Relaxed structures from a DFT study of a free-standing 0.85 nm thick (0001) film of Ru (P63/mmc); 4 atomic layers

They can include metastable forms, forms that only their symmetry keeps from distorting, and reference structures, such as a clean host or a free molecule. Many lattices were held, and may come from another functional.

A film (4 Ru atoms), relaxed in PBEsol:
4
Lattice="2.7087 0 0 1.3543 2.3458 0 0 0 21.4" pbc="T T F"
Ru 2.709 1.564 7.589
Ru 1.354 0.782 9.638
Ru 2.709 1.564 11.762
Ru 1.354 0.782 13.811

A film (4 Ru atoms), relaxed in r2SCAN:
4
Lattice="2.7087 0 0 1.3543 2.3458 0 0 0 21.4" pbc="T T F"
Ru 2.709 1.564 7.574
Ru 1.354 0.782 9.625
Ru 2.709 1.564 11.775
Ru 1.354 0.782 13.826
